Relaxed structures from a DFT study of interstitial H in a stack of monoclinic HfO2(010) between TiN(001) electrodes with 3.7 more O per nm²

They can include metastable forms and reference structures, such as a clean host or a free molecule. Learned potentials proposed many of the starting structures, and made any amorphous part.

A periodic cell (HHf56N60O120Ti60), relaxed in r2SCAN:
297
Lattice="10.59 0 0 3.6134 10.0883 0 -0.6001 1.0899 30.2853" pbc="T T T"
N 8.753 0.355 0.038
N 4.666 1.217 0.096
N 11.135 2.069 0.09
N 7.015 2.896 0.096
N 2.925 3.759 0.06
N 9.383 4.551 0.111
N 11.792 6.224 0.077
N 7.656 7.094 0.084
N 3.517 7.981 0.065
N 10.013 8.759 0.132
N 5.908 9.668 0.081
N 5.297 5.443 0.154
N 6.719 0.795 2.119
N 2.598 1.642 2.116
Ti 11.133 2.069 2.143
N 9.076 2.477 2.108
N 4.962 3.314 2.118
N 11.451 4.164 2.109
N 7.335 4.998 2.144
N 3.232 5.855 2.12
N 9.708 6.663 2.117
N 5.597 7.538 2.099
N 12.07 8.355 2.112
N 7.969 9.197 2.133
N 3.846 10.056 2.116
Ti 8.768 0.373 2.159
Ti 4.669 1.193 2.18
Ti 7.015 2.906 2.179
Ti 2.906 3.763 2.169
Ti 9.394 4.562 2.175
Ti 5.29 5.428 2.191
Ti 11.769 6.249 2.177
Ti 7.648 7.104 2.184
Ti 3.538 7.958 2.174
Ti 10.018 8.773 2.183
Ti 5.907 9.636 2.158
N 11.079 2.159 4.202
Ti 9.069 2.478 4.242
Ti 4.971 3.322 4.246
Ti 5.598 7.513 4.228
N 5.967 9.534 4.197
N 8.781 0.376 4.271
Ti 6.719 0.792 4.271
N 4.649 1.22 4.271
Ti 2.575 1.627 4.281
N 7.023 2.895 4.277
N 2.911 3.737 4.263
Ti 11.453 4.183 4.283
N 9.391 4.579 4.269
Ti 7.335 4.986 4.302
N 5.281 5.421 4.273
Ti 3.23 5.852 4.274
N 11.763 6.269 4.269
Ti 9.703 6.674 4.26
N 7.653 7.093 4.261
N 3.541 7.963 4.267
Ti 12.062 8.365 4.255
N 10.022 8.78 4.277
Ti 7.986 9.199 4.288
Ti 3.872 10.078 4.307
H 1.419 0.804 5.316
Ti 7.637 7.091 6.343
Ti 5.902 9.626 6.348
Ti 8.769 0.375 6.391
N 6.717 0.79 6.428
Ti 4.66 1.236 6.366
Ti 0.549 2.066 6.376
N 9.092 2.473 6.43
Ti 7.028 2.881 6.371
N 4.972 3.325 6.399
Ti 2.921 3.765 6.36
N 11.453 4.171 6.425
Ti 9.398 4.556 6.364
N 7.338 4.981 6.431
Ti 5.284 5.42 6.351
N 3.225 5.864 6.422
Ti 11.756 6.285 6.36
N 9.698 6.672 6.418
N 5.597 7.53 6.389
Ti 3.537 7.956 6.368
N 12.065 8.367 6.426
Ti 10.024 8.775 6.372
N 7.961 9.208 6.418
N 2.657 1.692 6.492
N 3.794 10.008 6.501
N 2.924 3.781 8.414
N 7.634 7.082 8.383
N 3.546 7.967 8.432
N 5.92 9.621 8.436
N 8.766 0.374 8.454
N 4.658 1.219 8.45
N 0.566 2.087 8.492
N 7.028 2.858 8.453
N 9.415 4.548 8.475
N 5.28 5.429 8.451
N 11.729 6.301 8.465
N 10.001 8.766 8.478
Ti 6.749 0.85 8.581
Ti 2.584 1.607 8.558
Ti 4.869 3.344 8.648
Ti 11.506 4.246 8.588
Ti 7.307 4.906 8.569
Ti 3.265 5.939 8.572
Ti 9.638 6.619 8.565
Ti 5.705 7.505 8.648
Ti 7.984 9.252 8.552
Ti 3.825 9.97 8.58
Ti 9.178 2.488 8.684
Ti 11.97 8.348 8.704
O 4.8 3.275 10.454
O 1.235 4.259 10.537
O 7.3 4.508 10.495
O 3.216 6.369 10.47
O 9.259 6.645 10.463
O 5.808 7.585 10.46
O 8.173 9.33 10.518
O 6.991 0.919 10.577
O 2.37 1.506 10.558
O 9.411 2.261 10.592
O 11.726 8.558 10.613
O 3.61 9.85 10.566
Hf 0.756 2.48 11.427
Hf 6.399 2.736 11.433
Hf 9.786 8.36 11.441
Hf 4.2 8.03 11.471
Hf 12.415 10.462 11.635
Hf 7.105 10.475 11.887
Hf 2.551 5.251 12.003
Hf 8.071 5.629 11.968
O 5.061 1.503 12.544
O 10.266 1.431 12.794
O 4.119 6.533 12.806
O 9.546 6.818 12.843
O 5.636 9.162 12.778
O 10.976 9.27 12.938
O 7.663 1.709 13.004
O 1.127 3.924 12.997
O 6.516 4.098 12.975
O 9.083 4.289 13.03
O 2.965 9.041 12.97
O 2.309 1.577 13.147
O 3.749 4.083 13.101
O 8.331 9.154 13.058
O 12.151 6.506 13.19
O 6.845 6.603 13.187
Hf 5.232 5.388 14.013
Hf 10.544 5.442 14.027
Hf 4.402 10.406 14.033
Hf 9.715 10.52 14.022
Hf 12.321 8.208 14.449
Hf 2.56 3.146 14.512
Hf 7.907 3.224 14.451
Hf 7.053 8.188 14.46
O 0.917 2.015 15.245
O 6.221 2.118 15.153
O 5.378 7.112 15.19
O 10.7 7.118 15.238
O 9.334 4.535 15.542
O 3.168 9.552 15.508
O 5.845 9.575 15.519
O 8.496 9.599 15.53
O 11.125 9.612 15.54
O 1.371 4.54 15.566
O 4.037 4.529 15.568
O 6.689 4.559 15.576
O 3.583 2.039 15.862
O 8.837 2.064 15.855
O 2.715 7.1 15.86
O 8.017 7.12 15.87
Hf 10.534 3.136 16.612
Hf 5.255 3.154 16.617
Hf 4.399 8.169 16.601
Hf 9.704 8.207 16.609
Hf 2.644 5.415 17.048
Hf 7.108 10.45 17.038
Hf 12.388 10.466 17.046
Hf 7.946 5.422 17.058
O 5.193 1.436 17.746
O 10.462 1.438 17.763
O 4.341 6.481 17.758
O 9.637 6.493 17.759
O 1.211 4.027 18.089
O 6.508 4.033 18.099
O 3.014 9.067 18.147
O 5.667 9.072 18.066
O 10.965 9.084 18.08
O 3.86 4.02 18.163
O 9.15 4.029 18.165
O 8.313 9.07 18.156
O 2.544 1.437 18.486
O 7.835 1.449 18.495
O 6.993 6.487 18.496
O 12.291 6.483 18.498
Hf 5.286 5.412 19.203
Hf 10.581 5.416 19.198
Hf 4.448 10.453 19.188
Hf 9.744 10.465 19.201
Hf 2.585 3.148 19.629
Hf 7.882 3.16 19.642
Hf 7.043 8.201 19.627
Hf 12.338 8.197 19.632
O 0.881 2.076 20.335
O 6.172 2.088 20.343
O 5.336 7.127 20.333
O 10.628 7.131 20.332
O 1.365 4.53 20.749
O 4.016 4.543 20.673
O 9.315 4.546 20.682
O 3.18 9.584 20.665
O 5.821 9.58 20.731
O 8.469 9.593 20.666
O 11.119 9.587 20.741
O 6.662 4.541 20.763
O 3.523 2.088 21.083
O 8.844 2.087 21.067
O 2.693 7.12 21.07
O 7.988 7.132 21.072
Hf 10.531 3.147 21.784
Hf 5.221 3.162 21.792
Hf 4.384 8.191 21.772
Hf 9.685 8.198 21.782
Hf 2.625 5.407 22.221
Hf 7.93 5.444 22.229
Hf 7.075 10.459 22.213
Hf 12.385 10.478 22.218
O -0.122 1.461 22.974
O 5.133 1.486 22.968
O 4.313 6.493 22.96
O 9.614 6.513 22.97
O 1.204 4.002 23.289
O 3.833 4.014 23.299
O 6.484 4.038 23.309
O 9.161 4.062 23.322
O 2.995 9.079 23.286
O 5.641 9.054 23.253
O 8.293 9.084 23.261
O 10.958 9.074 23.264
O 7.798 1.51 23.584
O 1.628 6.496 23.59
O 6.952 6.502 23.639
O 2.494 1.407 23.676
Hf 9.77 10.468 24.32
Hf 5.277 5.424 24.37
Hf 10.598 5.406 24.381
Hf 4.422 10.39 24.378
Hf 2.615 3.093 24.808
Hf 7.926 3.208 24.798
Hf 7.098 8.225 24.818
Hf 12.374 8.173 24.802
O 5.485 7.01 25.641
O 10.768 7.108 25.64
O 6.406 1.949 25.684
O 8.58 9.529 25.729
O 1.053 1.817 25.825
O 3.998 4.459 25.771
O 3.246 9.325 25.797
O 11.202 9.69 25.834
O 1.353 4.343 25.89
O 9.364 4.57 25.861
O 5.813 9.516 25.854
O 9.039 2.092 26.036
O 6.693 4.452 26.05
O 2.783 6.794 25.982
O 8.21 7.079 26.024
O 3.654 2.023 26.286
Hf 9.779 8.363 26.828
Hf 5.225 3.138 26.944
Hf 4.257 7.983 26.857
Hf 10.502 3.15 27.191
Hf 7.961 1.049 27.409
Hf 2.542 5.253 27.386
Hf 8.134 5.583 27.362
Hf 5.929 10.878 27.398
O 9.906 1.265 28.232
O 11.187 5.056 28.212
O 6.339 2.015 28.274
O 1.726 2.612 28.251
O 8.712 3.755 28.265
O 4.156 4.286 28.309
O 5.031 9.101 28.331
O 11.095 9.355 28.292
O 6.525 6.028 28.367
O 3.066 6.97 28.362
O 9.119 7.241 28.36
O 7.53 10.339 28.37
Ti 10.944 5.268 30.116
Ti 3.156 11.123 30.143
Ti 1.973 2.683 30.242
Ti 8.497 3.638 30.25
Ti 6.631 6.11 30.18
Ti 5.03 8.698 30.249
Ti 11.418 9.379 30.24
Ti 7.468 10.276 30.178
Ti 6.142 1.923 30.273
Ti 4.348 4.362 30.277
Ti 2.688 6.994 30.258
Ti 9.068 7.675 30.264

A periodic cell (HHf56N60O120Ti60), relaxed in r2SCAN:
297
Lattice="10.59 0 0 3.6134 10.0883 0 -0.6001 1.0899 30.2853" pbc="T T T"
N 8.745 0.352 0.024
N 4.67 1.219 0.099
N 11.14 2.069 0.075
N 6.997 2.906 0.074
N 2.917 3.767 0.058
N 9.383 4.564 0.093
N 11.785 6.225 0.075
N 7.65 7.102 0.087
N 3.514 7.983 0.065
N 10.006 8.771 0.132
N 5.897 9.675 0.085
N 5.293 5.448 0.152
Ti 8.771 0.37 2.146
N 6.712 0.799 2.118
N 2.6 1.65 2.113
Ti 11.133 2.069 2.142
N 9.074 2.481 2.066
N 4.955 3.324 2.112
N 11.451 4.164 2.115
N 7.328 5.009 2.138
N 3.23 5.861 2.117
N 9.704 6.675 2.115
N 5.591 7.55 2.104
N 12.063 8.354 2.109
N 7.957 9.208 2.139
N 3.839 10.057 2.11
Ti 4.66 1.197 2.176
Ti 7.013 2.911 2.158
Ti 2.898 3.762 2.165
Ti 9.392 4.573 2.152
Ti 5.286 5.447 2.187
Ti 11.765 6.243 2.176
Ti 7.645 7.117 2.182
Ti 3.529 7.968 2.172
Ti 10.008 8.785 2.184
Ti 5.897 9.648 2.167
Ti 9.052 2.528 4.069
Ti 4.97 3.315 4.233
Ti 9.698 6.664 4.25
Ti 5.592 7.542 4.227
Ti 12.064 8.369 4.229
N 8.764 0.397 4.285
Ti 6.732 0.799 4.293
N 4.661 1.218 4.265
Ti 2.592 1.65 4.252
N 11.117 2.074 4.281
N 7.022 2.901 4.268
N 2.915 3.748 4.256
Ti 11.446 4.145 4.305
N 9.391 4.58 4.263
Ti 7.335 4.987 4.304
N 5.28 5.427 4.266
Ti 3.227 5.853 4.271
N 11.76 6.26 4.265
N 7.646 7.103 4.259
N 3.533 7.957 4.263
N 10.013 8.779 4.275
Ti 7.965 9.213 4.29
N 5.9 9.636 4.261
Ti 3.833 10.07 4.313
H 9.461 1.861 5.801
Ti 5.291 5.422 6.346
Ti 7.636 7.08 6.341
N 6.721 0.785 6.425
Ti 4.632 1.23 6.363
N 2.627 1.634 6.425
Ti 0.698 2.059 6.428
Ti 6.955 2.906 6.372
N 4.968 3.321 6.4
Ti 2.951 3.758 6.352
N 11.461 4.171 6.428
Ti 9.402 4.63 6.365
N 7.338 4.98 6.425
N 3.228 5.859 6.42
Ti 11.764 6.298 6.362
N 9.699 6.667 6.418
N 5.598 7.522 6.392
Ti 3.557 7.955 6.358
N 12.065 8.328 6.43
Ti 10 8.735 6.371
N 7.965 9.202 6.423
Ti 5.906 9.606 6.356
N 3.844 10.053 6.437
Ti 12.34 10.272 6.43
N 9.065 2.522 6.49
N 7.038 2.851 8.444
N 2.932 3.765 8.412
N 7.637 7.08 8.388
N 3.551 7.962 8.426
N 8.773 0.357 8.452
Ti 6.749 0.844 8.549
N 4.655 1.211 8.456
N 0.575 2.076 8.508
N 9.419 4.533 8.474
N 5.279 5.423 8.456
N 11.735 6.297 8.475
N 10.006 8.746 8.489
N 5.925 9.618 8.451
Ti 2.598 1.58 8.583
Ti 11.516 4.227 8.569
Ti 7.306 4.899 8.563
Ti 3.276 5.941 8.569
Ti 9.638 6.62 8.584
Ti 7.982 9.237 8.556
Ti 3.832 9.97 8.556
Ti 9.182 2.492 8.741
Ti 4.864 3.34 8.655
Ti 5.706 7.499 8.658
Ti 11.972 8.323 8.75
O 4.8 3.268 10.459
O 1.255 4.249 10.543
O 7.302 4.493 10.498
O 3.219 6.376 10.472
O 9.257 6.631 10.475
O 5.813 7.579 10.469
O 8.179 9.324 10.528
O 7.011 0.927 10.576
O 2.389 1.498 10.56
O 9.424 2.265 10.607
O 11.725 8.542 10.633
O 3.606 9.842 10.567
Hf 0.784 2.479 11.446
Hf 6.396 2.724 11.441
Hf 4.204 8.033 11.474
Hf 9.779 8.348 11.46
Hf 12.419 10.458 11.647
Hf 7.111 10.465 11.896
Hf 2.551 5.255 12.002
Hf 8.064 5.614 11.974
O 5.06 1.497 12.556
O 10.267 1.43 12.798
O 4.117 6.536 12.813
O 5.64 9.163 12.786
O 9.537 6.812 12.855
O 10.976 9.267 12.944
O 7.665 1.705 13.012
O 1.129 3.927 13.005
O 6.519 4.095 12.979
O 9.086 4.282 13.036
O 2.967 9.041 12.976
O 2.299 1.586 13.132
O 3.749 4.084 13.1
O 8.335 9.148 13.065
O 12.146 6.508 13.189
O 6.841 6.601 13.188
Hf 5.232 5.387 14.014
Hf 10.544 5.439 14.032
Hf 4.402 10.405 14.038
Hf 9.719 10.516 14.033
Hf 2.563 3.148 14.514
Hf 7.909 3.221 14.457
Hf 7.054 8.182 14.466
Hf 12.323 8.203 14.454
O 0.924 2.013 15.249
O 6.227 2.114 15.16
O 5.381 7.108 15.197
O 10.703 7.114 15.245
O 9.336 4.532 15.547
O 3.17 9.55 15.512
O 5.848 9.573 15.521
O 8.499 9.595 15.535
O 11.128 9.609 15.543
O 1.374 4.538 15.57
O 4.037 4.526 15.569
O 6.69 4.557 15.579
O 3.588 2.034 15.856
O 8.843 2.06 15.856
O 2.719 7.097 15.861
O 8.02 7.115 15.872
Hf 10.537 3.133 16.615
Hf 5.256 3.153 16.62
Hf 4.402 8.167 16.605
Hf 9.706 8.204 16.615
Hf 7.11 10.449 17.04
Hf 12.391 10.465 17.049
Hf 2.646 5.414 17.051
Hf 7.947 5.418 17.061
O 5.192 1.436 17.749
O 10.463 1.436 17.766
O 4.341 6.48 17.761
O 9.636 6.491 17.764
O 1.212 4.025 18.09
O 6.51 4.031 18.1
O 3.017 9.065 18.148
O 5.669 9.071 18.067
O 10.966 9.082 18.082
O 3.862 4.018 18.163
O 9.152 4.026 18.166
O 8.315 9.069 18.157
O 2.544 1.437 18.484
O 7.835 1.448 18.494
O 6.993 6.486 18.495
O 12.291 6.483 18.496
Hf 5.289 5.411 19.204
Hf 10.584 5.414 19.2
Hf 4.45 10.452 19.19
Hf 9.746 10.464 19.203
Hf 2.587 3.146 19.63
Hf 7.884 3.158 19.643
Hf 7.045 8.2 19.628
Hf 12.34 8.196 19.633
O 0.885 2.074 20.336
O 6.175 2.086 20.345
O 5.34 7.125 20.335
O 10.632 7.129 20.334
O 1.367 4.528 20.748
O 4.018 4.542 20.672
O 9.317 4.545 20.681
O 3.182 9.583 20.664
O 5.823 9.579 20.73
O 8.472 9.592 20.666
O 11.121 9.586 20.74
O 6.664 4.54 20.763
O 3.527 2.086 21.08
O 8.848 2.085 21.064
O 2.697 7.119 21.068
O 7.992 7.13 21.069
Hf 10.533 3.146 21.784
Hf 5.223 3.161 21.792
Hf 4.386 8.191 21.772
Hf 9.688 8.198 21.782
Hf 2.628 5.406 22.219
Hf 7.932 5.444 22.227
Hf 7.077 10.457 22.212
Hf 12.387 10.478 22.218
O -0.121 1.461 22.974
O 5.133 1.486 22.97
O 4.314 6.493 22.959
O 9.615 6.513 22.969
O 1.205 4.002 23.287
O 3.835 4.013 23.297
O 6.486 4.038 23.308
O 9.163 4.061 23.318
O 2.998 9.078 23.284
O 5.644 9.054 23.251
O 8.296 9.083 23.26
O 10.96 9.074 23.263
O 7.798 1.511 23.58
O 1.63 6.497 23.587
O 6.953 6.502 23.634
O 2.495 1.408 23.671
Hf 9.772 10.468 24.318
Hf 5.28 5.425 24.367
Hf 10.6 5.406 24.378
Hf 4.425 10.389 24.376
Hf 2.613 3.093 24.803
Hf 7.928 3.208 24.796
Hf 7.102 8.223 24.818
Hf 12.378 8.173 24.8
O 5.487 7.011 25.637
O 10.774 7.107 25.637
O 6.409 1.949 25.683
O 8.583 9.53 25.727
O 1.054 1.817 25.819
O 3.996 4.461 25.767
O 3.251 9.324 25.795
O 11.207 9.691 25.832
O 1.353 4.346 25.887
O 9.364 4.571 25.854
O 5.817 9.516 25.853
O 9.041 2.088 26.029
O 6.692 4.453 26.046
O 2.787 6.795 25.982
O 8.215 7.075 26.018
O 3.655 2.023 26.279
Hf 9.782 8.362 26.823
Hf 5.222 3.142 26.936
Hf 4.263 7.985 26.857
Hf 10.497 3.154 27.189
Hf 7.961 1.052 27.406
Hf 2.543 5.253 27.38
Hf 8.135 5.578 27.363
Hf 5.926 10.886 27.393
O 9.907 1.26 28.227
O 1.726 2.619 28.244
O 8.714 3.754 28.249
O 11.183 5.07 28.203
O 6.331 2.015 28.269
O 4.151 4.284 28.305
O 5.028 9.109 28.33
O 11.089 9.359 28.29
O 6.517 6.045 28.353
O 3.07 6.97 28.361
O 9.112 7.254 28.354
O 7.524 10.348 28.373
Ti 10.939 5.272 30.096
Ti 3.158 11.124 30.13
Ti 6.618 6.12 30.163
Ti 11.409 9.394 30.242
Ti 7.466 10.289 30.179
Ti 6.14 1.931 30.252
Ti 1.946 2.692 30.252
Ti 8.502 3.632 30.281
Ti 4.352 4.36 30.272
Ti 2.682 6.997 30.252
Ti 9.064 7.669 30.257
Ti 5.022 8.717 30.251

A periodic cell (HHf56N60O120Ti60), relaxed in r2SCAN:
297
Lattice="10.59 0 0 3.6134 10.0883 0 -0.6001 1.0899 30.2853" pbc="T T T"
N 8.751 0.338 0.014
N 4.677 1.207 0.097
N 11.148 2.057 0.07
N 7.005 2.894 0.081
N 2.923 3.756 0.059
N 9.388 4.551 0.102
N 11.79 6.213 0.075
N 7.656 7.088 0.089
N 3.52 7.97 0.063
N 10.011 8.757 0.131
N 5.905 9.664 0.081
N 5.3 5.435 0.156
Ti 8.773 0.356 2.133
N 6.718 0.785 2.115
N 2.61 1.638 2.107
Ti 11.145 2.06 2.133
N 9.083 2.462 2.068
N 4.965 3.313 2.116
N 11.456 4.15 2.116
N 3.236 5.849 2.118
N 9.707 6.658 2.121
N 5.597 7.537 2.103
N 12.067 8.338 2.105
N 7.963 9.195 2.138
N 3.847 10.04 2.097
Ti 4.669 1.189 2.174
Ti 7.024 2.899 2.171
Ti 2.909 3.756 2.167
Ti 9.393 4.554 2.167
N 7.337 4.992 2.151
Ti 5.296 5.433 2.192
Ti 11.765 6.225 2.177
Ti 7.651 7.1 2.186
Ti 3.535 7.95 2.168
Ti 10.008 8.769 2.181
Ti 5.908 9.632 2.162
Ti 9.116 2.404 4.073
Ti 2.592 1.642 4.25
Ti 4.966 3.307 4.231
Ti 5.596 7.533 4.227
Ti 12.067 8.373 4.231
N 8.772 0.361 4.258
Ti 6.725 0.801 4.292
N 4.656 1.213 4.264
N 11.139 2.051 4.26
N 7.043 2.879 4.291
N 2.91 3.743 4.257
Ti 11.443 4.146 4.306
N 9.4 4.547 4.288
Ti 7.343 4.968 4.322
N 5.285 5.417 4.273
Ti 3.229 5.847 4.271
N 11.762 6.261 4.266
Ti 9.701 6.665 4.254
N 7.65 7.094 4.265
N 3.537 7.948 4.257
N 10.015 8.78 4.273
Ti 7.967 9.209 4.288
N 5.905 9.626 4.254
Ti 3.844 10.052 4.293
H 8.687 3.071 5.808
Ti 7.627 7.088 6.346
Ti 8.766 0.298 6.385
N 6.711 0.79 6.423
Ti 4.618 1.222 6.362
N 2.598 1.639 6.418
Ti 0.607 2.043 6.383
Ti 6.854 2.896 6.41
N 4.936 3.328 6.408
Ti 2.934 3.755 6.352
N 11.453 4.177 6.429
Ti 9.439 4.732 6.408
N 7.337 4.978 6.445
Ti 5.285 5.437 6.351
N 3.224 5.864 6.419
Ti 11.771 6.31 6.36
N 9.702 6.704 6.424
N 5.592 7.526 6.391
Ti 3.54 7.967 6.353
N 12.067 8.366 6.421
Ti 10.011 8.745 6.373
N 7.962 9.205 6.422
Ti 5.9 9.615 6.351
N 3.847 10.05 6.417
N 9.12 2.414 6.483
N 8.77 0.382 8.443
N 2.916 3.77 8.413
N 7.63 7.095 8.392
N 3.542 7.976 8.423
N 5.913 9.627 8.445
Ti 6.747 0.844 8.549
N 4.634 1.221 8.454
N 0.555 2.085 8.493
N 7.018 2.86 8.453
N 9.415 4.553 8.481
N 5.268 5.433 8.459
N 11.733 6.315 8.473
N 10.002 8.769 8.49
Ti 2.574 1.586 8.566
Ti 11.507 4.238 8.569
Ti 7.296 4.914 8.559
Ti 3.264 5.957 8.569
Ti 9.639 6.649 8.596
Ti 7.971 9.251 8.557
Ti 3.818 9.985 8.56
Ti 9.175 2.502 8.745
Ti 4.84 3.347 8.672
Ti 5.696 7.514 8.655
Ti 11.976 8.348 8.73
O 4.786 3.281 10.472
O 1.248 4.257 10.542
O 7.298 4.503 10.5
O 3.212 6.387 10.472
O 9.253 6.646 10.479
O 5.805 7.594 10.466
O 8.173 9.335 10.525
O 7.005 0.931 10.577
O 2.373 1.505 10.553
O 9.416 2.28 10.61
O 11.722 8.559 10.624
O 3.599 9.853 10.561
Hf 6.397 2.734 11.436
Hf 0.779 2.489 11.452
Hf 4.197 8.042 11.474
Hf 9.778 8.363 11.458
Hf 12.412 10.465 11.646
Hf 7.105 10.478 11.89
Hf 2.549 5.263 12.001
Hf 8.063 5.624 11.975
O 5.057 1.506 12.553
O 10.261 1.436 12.799
O 4.117 6.542 12.81
O 5.636 9.173 12.784
O 9.536 6.822 12.855
O 10.974 9.275 12.944
O 7.659 1.714 13.008
O 1.127 3.937 13.006
O 6.515 4.102 12.979
O 9.083 4.29 13.036
O 2.963 9.048 12.974
O 2.293 1.597 13.128
O 3.745 4.093 13.101
O 8.329 9.158 13.062
O 12.145 6.516 13.189
O 6.838 6.608 13.187
Hf 5.229 5.393 14.013
Hf 10.541 5.448 14.032
Hf 4.399 10.411 14.037
Hf 9.714 10.524 14.03
Hf 2.561 3.155 14.515
Hf 7.907 3.227 14.456
Hf 7.052 8.189 14.464
Hf 12.321 8.21 14.455
O 0.922 2.019 15.248
O 6.224 2.12 15.16
O 5.379 7.114 15.195
O 10.703 7.121 15.246
O 9.334 4.537 15.547
O 3.169 9.555 15.511
O 5.846 9.579 15.52
O 8.497 9.601 15.533
O 11.125 9.615 15.543
O 1.372 4.544 15.57
O 4.036 4.532 15.57
O 6.688 4.563 15.579
O 3.586 2.039 15.855
O 8.841 2.066 15.855
O 2.717 7.102 15.861
O 8.018 7.121 15.87
Hf 10.535 3.138 16.615
Hf 5.254 3.158 16.62
Hf 4.4 8.172 16.604
Hf 9.703 8.209 16.614
Hf 7.108 10.454 17.039
Hf 12.389 10.469 17.048
Hf 2.644 5.418 17.052
Hf 7.946 5.423 17.06
O 5.191 1.44 17.749
O 10.461 1.44 17.765
O 4.34 6.484 17.761
O 9.635 6.495 17.763
O 1.211 4.029 18.091
O 6.509 4.034 18.1
O 3.015 9.069 18.148
O 5.668 9.075 18.066
O 10.965 9.086 18.082
O 3.86 4.022 18.163
O 9.15 4.03 18.165
O 8.313 9.073 18.157
O 2.543 1.44 18.484
O 7.833 1.452 18.494
O 6.992 6.489 18.495
O 12.29 6.486 18.497
Hf 5.287 5.413 19.204
Hf 10.582 5.417 19.2
Hf 4.449 10.454 19.189
Hf 9.745 10.467 19.203
Hf 2.586 3.149 19.63
Hf 7.883 3.161 19.643
Hf 7.044 8.202 19.628
Hf 12.339 8.199 19.634
O 0.884 2.076 20.336
O 6.174 2.088 20.344
O 5.339 7.127 20.335
O 10.631 7.131 20.334
O 1.366 4.53 20.749
O 4.017 4.543 20.673
O 9.316 4.546 20.682
O 3.181 9.585 20.665
O 5.822 9.581 20.729
O 8.471 9.594 20.666
O 11.119 9.588 20.741
O 6.663 4.542 20.762
O 3.526 2.087 21.081
O 8.847 2.087 21.064
O 2.695 7.12 21.069
O 7.991 7.131 21.07
Hf 10.532 3.147 21.784
Hf 5.222 3.162 21.792
Hf 4.385 8.191 21.773
Hf 9.686 8.198 21.783
Hf 2.627 5.407 22.22
Hf 7.931 5.444 22.228
Hf 7.076 10.458 22.212
Hf 12.386 10.478 22.218
O -0.121 1.461 22.974
O 5.133 1.485 22.969
O 4.314 6.493 22.959
O 9.615 6.513 22.969
O 1.206 4.001 23.287
O 3.835 4.013 23.298
O 6.486 4.037 23.308
O 9.163 4.06 23.318
O 2.997 9.078 23.285
O 5.643 9.053 23.252
O 8.294 9.083 23.26
O 10.96 9.073 23.263
O 7.798 1.51 23.58
O 1.63 6.496 23.588
O 6.952 6.501 23.635
O 2.494 1.407 23.672
Hf 9.771 10.467 24.319
Hf 5.28 5.423 24.368
Hf 10.6 5.405 24.378
Hf 4.424 10.388 24.377
Hf 2.614 3.091 24.805
Hf 7.929 3.204 24.796
Hf 7.101 8.221 24.818
Hf 12.376 8.172 24.802
O 5.487 7.008 25.639
O 10.771 7.105 25.637
O 6.407 1.949 25.679
O 8.582 9.527 25.727
O 1.055 1.815 25.82
O 3.998 4.458 25.77
O 3.249 9.322 25.796
O 11.204 9.69 25.834
O 1.355 4.343 25.887
O 9.367 4.566 25.854
O 5.816 9.514 25.852
O 9.041 2.085 26.032
O 6.694 4.45 26.046
O 2.784 6.793 25.983
O 8.213 7.073 26.022
O 3.657 2.02 26.28
Hf 9.78 8.359 26.826
Hf 5.225 3.138 26.936
Hf 4.261 7.982 26.856
Hf 10.501 3.148 27.19
Hf 7.967 1.046 27.412
Hf 2.547 5.248 27.381
Hf 8.139 5.572 27.363
Hf 5.931 10.879 27.395
O 9.917 1.249 28.224
O 1.733 2.613 28.243
O 11.188 5.062 28.205
O 6.334 2.008 28.267
O 8.719 3.747 28.25
O 4.156 4.278 28.308
O 5.035 9.097 28.331
O 11.094 9.348 28.289
O 6.524 6.029 28.36
O 3.075 6.962 28.362
O 9.117 7.242 28.356
O 7.529 10.336 28.371
Ti 10.945 5.261 30.097
Ti 3.167 11.107 30.127
Ti 1.955 2.682 30.248
Ti 6.628 6.101 30.168
Ti 5.031 8.698 30.25
Ti 11.413 9.378 30.238
Ti 7.471 10.276 30.177
Ti 6.143 1.925 30.251
Ti 8.509 3.621 30.282
Ti 4.359 4.352 30.276
Ti 2.689 6.984 30.254
Ti 9.067 7.654 30.262
